Relaxed structures from a DFT study of the coincidence interface of Rh(111) with TiN(001)

They can include metastable forms and reference structures, such as a clean host or a free molecule. Learned potentials proposed many of the starting structures, and made any amorphous part.

A periodic cell (N44Rh97Ti44), relaxed in r2SCAN with the first 38 atoms held:
185
Lattice="-2.6874 9.3093 0 -10.7495 0 0 0.4083 1.3822 21.9983" pbc="T T T"
Rh -8.084 0.639 1.027
Rh -2.619 0.729 1.003
Rh -6.661 2.901 1.026
Rh -3.976 3.096 0.979
Rh -8.019 5.232 0.976
Rh -5.31 5.447 1.003
Rh -9.354 7.609 1
Rh -9.461 2.998 1.138
Rh -3.897 7.703 1.064
Rh -5.299 0.67 1.192
Rh -6.635 7.703 1.186
Rh -10.731 5.336 1.331
Rh -2.583 5.342 1.253
Rh -10.691 0.682 1.39
Rh -1.286 3.012 1.372
Rh -12.04 7.655 1.369
N -6.881 10.197 20.748
N -11.76 6.814 20.839
Ti -6.222 1.344 20.907
N -8.317 1.757 20.908
N -1.761 2.547 20.912
Ti -3.83 2.932 20.9
N -5.904 3.469 20.857
Ti -7.936 3.831 20.912
N -10.029 4.297 20.895
N -3.457 5.067 20.889
Ti -5.543 5.54 20.89
N -7.606 6.022 20.86
Ti -3.11 7.27 20.943
N -5.158 7.613 20.873
Ti -7.256 8.15 20.909
N -9.307 8.539 20.875
N -2.752 9.334 20.924
Ti -4.852 9.744 20.913
Ti -10.439 2.174 20.986
Ti -1.404 4.754 21.001
Ti -9.648 6.369 20.958
Ti -11.348 8.917 20.989
Rh -6.694 4.558 3.24
Rh -8.055 2.237 3.296
Rh -5.35 2.25 3.301
Rh -4.019 4.608 3.299
Rh -8.053 6.881 3.289
Rh -5.345 6.924 3.322
Rh -9.409 9.207 3.304
Rh -6.693 9.239 3.335
Rh -2.699 2.255 3.365
Rh -9.373 4.579 3.385
Rh -2.668 6.898 3.444
Rh -4.03 9.225 3.403
Rh -10.707 2.25 3.494
Rh -1.322 4.571 3.487
Rh -10.701 6.913 3.457
Rh -12.043 9.24 3.484
Rh -5.367 3.817 5.443
Rh -6.7 1.485 5.495
Rh -4.041 1.48 5.508
Rh -8.028 3.818 5.494
Rh -2.699 3.809 5.548
Rh -6.709 6.129 5.48
Rh -4.047 6.139 5.521
Rh -8.052 8.456 5.51
Rh -5.386 8.462 5.524
Rh -9.365 1.491 5.59
Rh -1.345 1.479 5.565
Rh -10.71 3.821 5.586
Rh -12.061 6.137 5.591
Rh -9.362 6.14 5.572
Rh -10.704 8.464 5.59
Rh -2.673 8.46 5.577
Rh -5.395 0.721 7.721
Rh -2.702 0.716 7.68
Rh 0.018 0.733 7.724
Rh -9.403 3.07 7.725
Rh -6.679 3.062 7.666
Rh -4.046 3.054 7.681
Rh -1.33 3.053 7.704
Rh -5.385 5.38 7.68
Rh -2.686 5.376 7.691
Rh -12.057 7.688 7.739
Rh -6.739 7.697 7.702
Rh -4.032 7.692 7.688
Rh -8.034 0.72 7.753
Rh -10.729 5.382 7.776
Rh -8.057 5.375 7.765
Rh -9.399 7.689 7.797
Rh -8.023 2.435 9.733
Rh -2.701 2.291 9.796
Rh -4.044 4.624 9.827
Rh -5.389 6.945 9.833
Rh -12.162 9.207 9.849
Rh -6.742 9.257 9.84
Rh -4.038 9.252 9.82
Rh -5.419 2.268 9.944
Rh -6.709 4.624 9.915
Rh -1.367 4.615 9.852
Rh -2.7 6.933 9.855
Rh -10.715 2.278 9.952
Rh -9.389 4.642 10.032
Rh -8.066 6.926 10.001
Rh -9.349 9.216 10.003
Rh -10.741 6.956 10.064
Rh -8.263 1.151 11.666
Rh -3.947 1.467 11.947
Rh -1.529 1.464 11.944
Rh -5.313 3.904 12.034
Rh -10.888 3.959 12.025
Rh -5.385 8.455 12.022
Rh -2.717 3.817 12.052
Rh -6.673 6.135 12.117
Rh -1.494 6.114 12.095
Rh -4.061 6.187 12.05
Rh -2.704 8.536 12.055
Rh -8.035 8.442 12.293
Rh -8.016 3.741 12.51
Rh -9.386 6.072 12.466
Rh -10.828 8.191 12.468
Rh -6.225 1.618 12.774
Rh -10.085 1.804 12.875
Ti -3.431 5.098 14.305
Ti -5.134 7.56 14.322
Ti -1.785 2.643 14.483
Ti -10.046 4.275 14.504
Ti -7.571 5.951 14.488
Ti -11.797 6.792 14.512
Ti -6.801 10.091 14.537
Ti -5.839 3.463 14.576
N -7.953 3.83 14.611
N -9.658 6.325 14.589
N -7.223 8.055 14.602
Ti -9.313 8.438 14.567
N -11.357 8.895 14.602
Ti -2.777 9.312 14.598
N -6.258 1.258 14.707
Ti -8.294 1.67 14.674
N -3.797 2.997 14.693
N -1.378 4.683 14.711
N -5.497 5.498 14.695
N -3.086 7.216 14.702
N -4.787 9.737 14.67
N -10.443 2.16 14.764
N -6.852 10.173 16.643
Ti -6.23 1.29 16.703
N -8.328 1.712 16.707
Ti -10.427 2.165 16.732
N -1.741 2.57 16.687
Ti -3.789 3.005 16.693
N -5.881 3.42 16.678
Ti -7.967 3.853 16.703
N -10.046 4.265 16.675
Ti -1.374 4.704 16.701
N -3.44 5.102 16.704
Ti -5.504 5.55 16.696
N -7.596 5.949 16.653
Ti -9.67 6.35 16.704
N -11.755 6.793 16.667
Ti -3.097 7.201 16.702
N -5.153 7.635 16.672
Ti -7.22 8.045 16.691
N -9.307 8.47 16.668
Ti -11.397 8.876 16.716
N -2.713 9.323 16.698
Ti -4.789 9.734 16.7
Ti -6.855 10.173 18.742
N -6.263 1.313 18.804
Ti -8.343 1.722 18.797
Ti -1.739 2.574 18.819
N -3.813 2.998 18.819
Ti -5.889 3.449 18.775
N -7.972 3.854 18.814
Ti -10.047 4.279 18.825
Ti -3.437 5.1 18.832
N -5.522 5.536 18.819
Ti -7.608 5.991 18.781
N -9.678 6.389 18.821
Ti -11.754 6.806 18.814
N -3.082 7.219 18.844
Ti -5.155 7.627 18.799
N -7.234 8.077 18.806
Ti -9.318 8.502 18.775
N -11.39 8.924 18.844
Ti -2.721 9.335 18.811
N -4.789 9.756 18.826
N -10.414 2.151 18.854
N -1.37 4.684 18.861

A slab (N44Rh96Ti44), relaxed in r2SCAN with the first 38 atoms held:
184
Lattice="-2.6874 9.3093 0 -10.7495 0 0 0 0 33.1289" pbc="T T F"
N -4.194 0.887 12.92
N -5.904 3.469 13.029
N -7.606 6.022 13.033
N -11.76 6.814 13.012
N -5.158 7.613 13.045
N -9.307 8.539 13.047
N -0.064 0.025 13.096
Ti -2.164 0.435 13.085
Ti -6.222 1.344 13.08
N -8.317 1.757 13.08
N -1.761 2.547 13.084
Ti -3.83 2.932 13.072
Ti -7.936 3.831 13.085
N -10.029 4.297 13.067
N -3.457 5.067 13.061
Ti -5.543 5.54 13.062
Ti -9.648 6.369 13.131
Ti -3.11 7.27 13.115
Ti -7.256 8.15 13.081
Ti -10.439 2.174 13.159
Ti -1.404 4.754 13.174
Ti -11.348 8.917 13.161
Rh -3.568 4.478 15.15
Rh -7.611 6.614 15.147
Rh -7.676 2.022 15.198
Rh -2.21 2.111 15.174
Rh -6.253 4.283 15.197
Rh -4.902 6.83 15.173
Rh -8.945 8.991 15.17
Rh -3.489 9.086 15.234
Rh -9.053 4.381 15.308
Rh -4.891 2.052 15.363
Rh -2.175 6.724 15.424
Rh -6.227 9.085 15.357
Rh -11.627 4.394 15.543
Rh -10.323 6.718 15.502
Rh -11.631 9.037 15.54
Rh -10.283 2.065 15.561
N -2.106 0.466 6.693
N -6.268 1.318 6.688
N -10.416 2.161 6.707
N -3.817 3.008 6.691
N -7.977 3.856 6.699
N -1.376 4.698 6.703
N -5.529 5.545 6.693
N -9.686 6.393 6.699
N -3.085 7.236 6.702
N -7.241 8.084 6.685
N -11.396 8.932 6.701
Ti -4.186 0.891 6.842
Ti -0.032 0.045 6.873
Ti -8.344 1.738 6.87
Ti -1.737 2.583 6.87
Ti -5.9 3.432 6.855
Ti -10.051 4.275 6.87
Ti -3.449 5.12 6.866
Ti -7.611 5.971 6.861
Ti -11.761 6.814 6.864
Ti -5.16 7.66 6.859
Ti -9.323 8.508 6.86
N -4.187 0.892 8.807
Ti -6.264 1.318 8.849
N -8.344 1.737 8.848
N -1.741 2.583 8.849
N -5.896 3.43 8.827
N -10.052 4.276 8.848
N -3.451 5.123 8.846
N -7.609 5.969 8.837
N -11.759 6.815 8.839
N -5.164 7.662 8.833
Ti -7.241 8.087 8.846
N -9.321 8.508 8.835
N -0.031 0.044 8.852
Ti -2.11 0.463 8.854
Ti -10.417 2.16 8.879
Ti -3.819 3.006 8.85
Ti -7.976 3.855 8.862
Ti -1.375 4.699 8.866
Ti -5.529 5.547 8.854
Ti -9.687 6.393 8.862
Ti -3.084 7.235 8.864
Ti -11.397 8.932 8.869
Ti -0.033 0.041 10.947
Ti -4.186 0.886 10.884
Ti -8.344 1.739 10.937
Ti -1.737 2.577 10.94
Ti -5.902 3.45 10.905
Ti -3.437 5.101 10.94
Ti -7.619 5.996 10.92
Ti -5.155 7.638 10.916
Ti -9.326 8.521 10.918
N -2.105 0.458 10.986
N -6.27 1.323 10.978
N -10.417 2.158 11.024
N -3.818 3.003 10.978
N -7.976 3.859 10.995
Ti -10.054 4.28 10.954
N -1.373 4.693 11.017
N -5.529 5.545 10.981
N -9.684 6.399 11.001
Ti -11.759 6.814 10.954
N -3.085 7.234 11.004
N -7.243 8.088 10.976
N -11.397 8.936 11.014
Rh -6.282 5.912 17.446
Rh -6.311 1.255 17.494
Rh -3.599 1.289 17.53
Rh -7.646 3.593 17.492
Rh -4.94 3.609 17.507
Rh -3.613 5.963 17.5
Rh -7.641 8.236 17.483
Rh -4.938 8.28 17.522
Rh -0.933 1.275 17.589
Rh -2.285 3.615 17.56
Rh -8.963 5.928 17.573
Rh -13.012 8.255 17.637
Rh -10.299 8.27 17.649
Rh -8.954 1.285 17.676
Rh -10.302 3.605 17.687
Rh -11.657 5.928 17.687
Rh -4.943 0.496 19.713
Rh -2.273 0.503 19.737
Rh -6.285 2.829 19.708
Rh -3.613 2.83 19.722
Rh -7.615 5.152 19.712
Rh -4.947 5.157 19.688
Rh -6.286 7.473 19.694
Rh -3.624 7.485 19.746
Rh -10.329 0.501 19.787
Rh -7.611 0.502 19.787
Rh -8.955 2.83 19.798
Rh -0.932 2.829 19.777
Rh -10.304 5.155 19.804
Rh -2.283 5.157 19.768
Rh -11.661 7.484 19.803
Rh -8.953 7.477 19.756
Rh -4.949 2.046 21.943
Rh -2.27 2.048 21.946
Rh -6.285 4.373 21.944
Rh -3.615 4.378 21.942
Rh -7.623 6.699 21.947
Rh -4.953 6.703 21.935
Rh -6.294 9.027 21.939
Rh -10.321 2.056 21.972
Rh -7.623 2.054 21.967
Rh -11.667 4.381 21.968
Rh -8.964 4.382 21.968
Rh -10.314 6.71 21.976
Rh -2.263 6.705 21.963
Rh -11.663 9.04 21.977
Rh -8.968 9.03 21.96
Rh -3.609 9.03 21.957
Rh -8.976 1.28 24.146
Rh -6.286 1.272 24.142
Rh -3.607 1.269 24.126
Rh -0.922 1.275 24.13
Rh -10.321 3.607 24.141
Rh -7.627 3.602 24.145
Rh -4.948 3.597 24.132
Rh -2.266 3.601 24.127
Rh -11.667 5.931 24.142
Rh -8.971 5.931 24.144
Rh -6.288 5.925 24.131
Rh -3.611 5.926 24.127
Rh -13.014 8.257 24.137
Rh -10.318 8.26 24.147
Rh -7.631 8.251 24.136
Rh -4.953 8.251 24.127
Rh -10.325 0.503 26.287
Rh -7.633 0.503 26.296
Rh -4.944 0.493 26.292
Rh -2.263 0.497 26.281
Rh -8.978 2.833 26.294
Rh -6.288 2.823 26.295
Rh -3.605 2.821 26.282
Rh -0.919 2.829 26.283
Rh -4.947 5.149 26.286
Rh -10.324 5.159 26.291
Rh -7.632 5.153 26.296
Rh -2.263 5.155 26.284
Rh -11.669 7.485 26.291
Rh -8.976 7.483 26.296
Rh -6.288 7.475 26.289
Rh -3.607 7.481 26.283

A slab (N44Rh96Ti44), relaxed in r2SCAN with the first 38 atoms held:
184
Lattice="-2.6874 9.3093 0 -10.7495 0 0 0 0 33.0934" pbc="T T F"
N -4.194 0.887 15.2
N -5.904 3.469 15.309
N -10.029 4.297 15.348
N -3.457 5.067 15.341
Ti -5.543 5.54 15.342
N -7.606 6.022 15.313
N -11.76 6.814 15.292
N -5.158 7.613 15.325
N -9.307 8.539 15.327
N -0.064 0.025 15.376
Ti -2.164 0.435 15.365
Ti -6.222 1.344 15.36
N -8.317 1.757 15.36
Ti -10.439 2.174 15.439
N -1.761 2.547 15.364
Ti -3.83 2.932 15.352
Ti -7.936 3.831 15.365
Ti -9.648 6.369 15.411
Ti -3.11 7.27 15.395
Ti -7.256 8.15 15.361
Ti -11.348 8.917 15.441
Ti -1.404 4.754 15.454
Rh -3.568 4.478 17.43
Rh -7.611 6.614 17.427
Rh -7.676 2.022 17.478
Rh -2.21 2.111 17.454
Rh -6.253 4.283 17.477
Rh -4.902 6.83 17.453
Rh -8.945 8.991 17.45
Rh -3.489 9.086 17.514
Rh -4.891 2.052 17.643
Rh -9.053 4.381 17.588
Rh -6.227 9.085 17.637
Rh -2.175 6.724 17.704
Rh -10.283 2.065 17.841
Rh -11.627 4.394 17.823
Rh -10.323 6.718 17.782
Rh -11.631 9.037 17.82
Rh -1.206 1.542 6.399
Rh -2.599 3.853 6.416
Rh -3.992 6.165 6.398
Rh -5.262 8.484 6.417
Rh -2.627 8.531 6.425
Rh -10.703 3.843 6.548
Rh -5.245 3.864 6.544
Rh -6.637 6.176 6.548
Rh -9.311 1.529 6.554
Rh -3.846 1.526 6.583
Rh -12.102 6.181 6.586
Rh -6.577 1.504 7.031
Rh -7.972 3.853 7.022
Rh -9.371 6.201 7.029
Rh -10.759 8.541 6.969
Rh -7.874 8.475 6.975
Ti -1.756 2.606 8.522
Ti -3.427 5.098 8.52
Ti -0.084 0.119 8.558
Ti -5.101 7.588 8.554
Ti -4.092 0.888 8.812
Ti -5.79 3.457 8.826
Ti -10.155 4.251 8.83
Ti -11.846 6.82 8.811
Ti -8.452 1.746 8.88
Ti -7.507 5.965 8.875
N -6.25 1.325 8.998
N -7.979 3.855 9.002
N -9.701 6.387 9.001
N -7.202 8.072 8.955
Ti -9.324 8.509 9.019
N -11.434 8.943 8.96
N -2.086 0.47 9.109
N -10.478 2.186 9.149
N -3.781 3.024 9.139
N -1.411 4.682 9.149
N -5.465 5.521 9.14
N -3.102 7.23 9.115
N -0.037 0.04 11.146
Ti -2.07 0.45 11.059
N -4.168 0.891 11.066
Ti -6.28 1.351 11.076
N -8.355 1.742 11.082
Ti -10.441 2.172 11.125
Ti -3.778 2.997 11.085
N -5.885 3.432 11.089
Ti -7.977 3.858 11.084
N -10.064 4.282 11.107
Ti -1.397 4.719 11.096
Ti -5.498 5.542 11.099
N -7.596 5.97 11.071
Ti -9.681 6.361 11.091
N -11.772 6.818 11.093
Ti -3.103 7.25 11.065
N -5.15 7.662 11.127
Ti -7.212 8.093 11.099
N -9.321 8.511 11.075
Ti -11.427 8.923 11.127
N -1.744 2.581 11.188
N -3.44 5.119 11.187
Ti -4.185 0.879 13.181
N -6.266 1.326 13.213
Ti -8.35 1.734 13.223
Ti -5.897 3.448 13.209
N -7.975 3.861 13.229
Ti -7.608 6.004 13.204
N -9.683 6.401 13.235
Ti -5.16 7.643 13.239
N -7.235 8.088 13.222
Ti -9.319 8.526 13.18
Ti -0.026 0.045 13.271
N -2.105 0.458 13.259
N -10.417 2.157 13.3
Ti -1.735 2.58 13.278
N -3.817 3.004 13.257
Ti -10.051 4.276 13.258
N -1.371 4.69 13.298
Ti -3.441 5.112 13.276
N -5.525 5.546 13.256
Ti -11.756 6.82 13.251
N -3.083 7.233 13.278
N -11.399 8.939 13.259
Rh -6.274 5.917 19.723
Rh -6.3 1.261 19.772
Rh -3.589 1.295 19.81
Rh -7.636 3.6 19.767
Rh -4.931 3.614 19.782
Rh -2.276 3.621 19.843
Rh -8.957 5.935 19.848
Rh -3.607 5.967 19.782
Rh -7.629 8.24 19.76
Rh -4.93 8.287 19.798
Rh -0.923 1.281 19.871
Rh -13.004 8.258 19.916
Rh -10.291 8.276 19.925
Rh -8.945 1.292 19.953
Rh -10.294 3.61 19.966
Rh -11.65 5.933 19.967
Rh -4.936 0.5 22.001
Rh -2.263 0.508 22.023
Rh -6.279 2.833 21.995
Rh -3.605 2.835 22.008
Rh -7.61 5.157 21.998
Rh -4.94 5.159 21.975
Rh -8.948 7.482 22.042
Rh -6.279 7.477 21.98
Rh -3.614 7.492 22.035
Rh -10.319 0.504 22.076
Rh -7.606 0.505 22.073
Rh -8.95 2.832 22.087
Rh -0.921 2.834 22.068
Rh -10.298 5.158 22.092
Rh -2.272 5.164 22.058
Rh -11.653 7.488 22.092
Rh -10.313 2.063 24.236
Rh -7.607 2.061 24.228
Rh -4.941 2.053 24.204
Rh -2.267 2.054 24.204
Rh -11.663 4.389 24.23
Rh -8.948 4.391 24.229
Rh -6.274 4.381 24.204
Rh -3.614 4.381 24.2
Rh -10.298 6.718 24.239
Rh -7.61 6.704 24.205
Rh -4.949 6.703 24.192
Rh -2.261 6.714 24.226
Rh -11.65 9.048 24.242
Rh -8.954 9.035 24.22
Rh -6.287 9.028 24.198
Rh -3.606 9.037 24.217
Rh -8.968 1.294 26.384
Rh -6.276 1.277 26.376
Rh -3.597 1.274 26.358
Rh -0.911 1.283 26.364
Rh -10.313 3.621 26.377
Rh -7.617 3.612 26.379
Rh -4.934 3.599 26.365
Rh -2.255 3.609 26.36
Rh -11.657 5.942 26.377
Rh -8.961 5.943 26.381
Rh -6.275 5.927 26.364
Rh -3.6 5.935 26.36
Rh -13.003 8.266 26.373
Rh -10.308 8.274 26.385
Rh -7.618 8.253 26.367
Rh -4.943 8.261 26.36
